Relaxed surfaces of CaSi2Ag2 (P4/nmm)

Miller indices refer to the conventional cell with roughly a = 4.3 Å, c = 10.8 Å. A slab's termination, or an adsorbate's site, needn't be the most stable one. Unless it was free, the lattice is the bulk crystal's, which may come from another functional.

A (112) slab (20 Ag, 10 Ca and 20 Si atoms), relaxed in r2SCAN with the first 14 atoms held:
50
Lattice="5.9502 0 0 0 12.4147 0 0 0 26.6468" pbc="T T F"
Ag 2.975 6.112 11.302
Si 2.975 12.323 11.303
Si 0 2.525 12.732
Ag 0 8.736 12.734
Ag 1.488 0.504 13.323
Ag 4.463 0.504 13.323
Ca 2.975 3.565 13.3
Si 1.488 6.711 13.323
Si 4.463 6.711 13.323
Ca 2.975 9.857 13.347
Ag 0 4.686 13.913
Si 0 10.897 13.915
Si 2.975 1.099 15.343
Ag 2.975 7.31 15.345
Si 0 5.197 7.405
Ag 0 11.116 7.768
Ag 0 7.532 8.032
Ca 2.975 6.325 8.076
Ag 1.417 3.315 8.16
Ag 4.534 3.315 8.16
Si 1.809 9.346 8.163
Si 4.141 9.346 8.163
Ca 2.975 0.087 8.266
Si 0 1.126 8.543
Si 2.975 3.897 10.06
Si 1.256 8.055 10.405
Si 4.694 8.055 10.405
Ag 2.975 10.036 10.377
Ag 1.456 1.874 10.655
Ag 4.495 1.874 10.655
Ca 0 5.057 10.747
Ca 0 11.245 10.818
Ca 0 2.177 15.828
Ca 0 8.365 15.9
Ag 1.456 11.548 15.991
Ag 4.495 11.548 15.991
Si 1.256 5.367 16.242
Si 4.694 5.367 16.242
Ag 2.975 3.386 16.27
Si 2.975 9.525 16.587
Si 0 12.296 18.104
Ca 2.975 0.92 18.381
Si 1.809 4.076 18.484
Si 4.141 4.076 18.484
Ag 1.417 10.107 18.487
Ag 4.534 10.107 18.487
Ag 0 5.89 18.615
Ca 2.975 7.097 18.571
Ag 0 2.306 18.879
Si 0 8.225 19.242

A (102) slab (16 Ag, 8 Ca and 16 Si atoms), relaxed in r2SCAN with the first 12 atoms held:
40
Lattice="4.2075 0 0 0 13.767 0 0 0 28.1779" pbc="T T F"
Si 3.156 12.399 12.345
Si 1.052 2.277 12.503
Si 1.052 6.695 13.256
Ca 1.052 10.175 13.286
Ag 1.052 13.578 13.256
Ag 1.052 4.226 14.008
Ag 3.156 7.878 14.17
Ca 3.156 1.929 14.892
Si 3.156 5.409 14.921
Ag 3.156 12.292 14.921
Si 3.156 9.827 15.675
Si 1.052 13.472 15.833
Ag 3.156 12.831 7.813
Si 3.156 10.372 8.213
Ca 3.156 7.185 8.388
Ag 3.156 3.816 8.499
Si 3.156 1.246 8.989
Si 1.052 5.017 9.058
Si 1.052 9.422 9.101
Ag 1.052 2.458 9.859
Ca 1.052 12.775 10.056
Ag 1.052 7.07 10.602
Ag 3.156 10.343 10.838
Ag 3.156 1.135 11.559
Ca 3.156 4.62 11.589
Si 3.156 7.944 11.714
Si 1.052 4.159 16.464
Ca 1.052 7.483 16.589
Ag 1.052 10.969 16.619
Ag 1.052 1.761 17.34
Ag 3.156 5.034 17.576
Ca 3.156 13.095 18.122
Ag 3.156 9.645 18.319
Si 3.156 2.682 19.077
Si 3.156 7.086 19.119
Si 1.052 10.857 19.188
Ag 1.052 8.287 19.679
Ca 1.052 4.919 19.79
Si 1.052 1.731 19.965
Ag 1.052 13.039 20.365

A (001) slab (8 Ag, 4 Ca and 8 Si atoms), relaxed in r2SCAN with the first 8 atoms held:
20
Lattice="5.9502 0 0 0 5.9502 0 0 0 25.9159" pbc="T T F"
Ag 0 1.488 11.463
Ag 2.975 1.488 11.463
Ag 0 4.463 11.463
Ag 2.975 4.463 11.463
Si 4.463 0 12.954
Si 1.488 2.975 12.954
Ca 1.488 0 14.139
Ca 4.463 2.975 14.139
Ag 1.488 0 7.544
Ca 4.463 0 8.988
Ca 1.488 2.975 8.988
Si 4.463 2.975 9.814
Si 1.488 0 9.996
Ag 4.463 0 15.439
Ag 1.488 2.975 15.439
Si 0.295 1.192 17.125
Si 2.68 1.192 17.125
Si 0.295 4.758 17.125
Si 2.68 4.758 17.125
Ag 4.463 2.975 17.389

A (110) slab (16 Ag, 8 Ca and 16 Si atoms), relaxed in r2SCAN with the first 14 atoms held:
40
Lattice="5.9502 0 0 0 10.8959 0 0 0 26.9205" pbc="T T F"
Si 1.488 0 11.973
Si 4.463 0 11.973
Ag 1.488 5.448 11.973
Ag 4.463 5.448 11.973
Ag 0 1.495 13.46
Ca 2.975 2.772 13.46
Si 0 3.957 13.46
Si 2.975 6.939 13.46
Ca 0 8.124 13.46
Ag 2.975 9.401 13.46
Si 1.488 0 14.948
Si 4.463 0 14.948
Ag 1.488 5.448 14.948
Ag 4.463 5.448 14.948
Si 2.975 7.436 7.542
Ca 0 8.394 7.727
Ag 2.975 9.862 8.087
Ag 1.597 5.781 8.902
Ag 4.354 5.781 8.902
Si 1.157 0.164 9.359
Si 4.793 0.164 9.359
Ag 2.975 1.64 10.321
Si 2.975 4.096 10.325
Ca 0 2.956 10.487
Si 0 6.835 10.464
Ca 2.975 8.154 10.648
Ag 0 9.222 10.743
Ag 2.975 1.674 16.178
Ca 0 2.742 16.273
Ca 2.975 7.94 16.433
Si 2.975 4.061 16.456
Si 0 6.8 16.596
Ag 0 9.255 16.599
Si 1.818 10.732 17.561
Si 4.132 10.732 17.561
Ag 1.378 5.115 18.019
Ag 4.572 5.115 18.019
Ag 0 1.034 18.833
Ca 2.975 2.502 19.193
Si 0 3.46 19.379
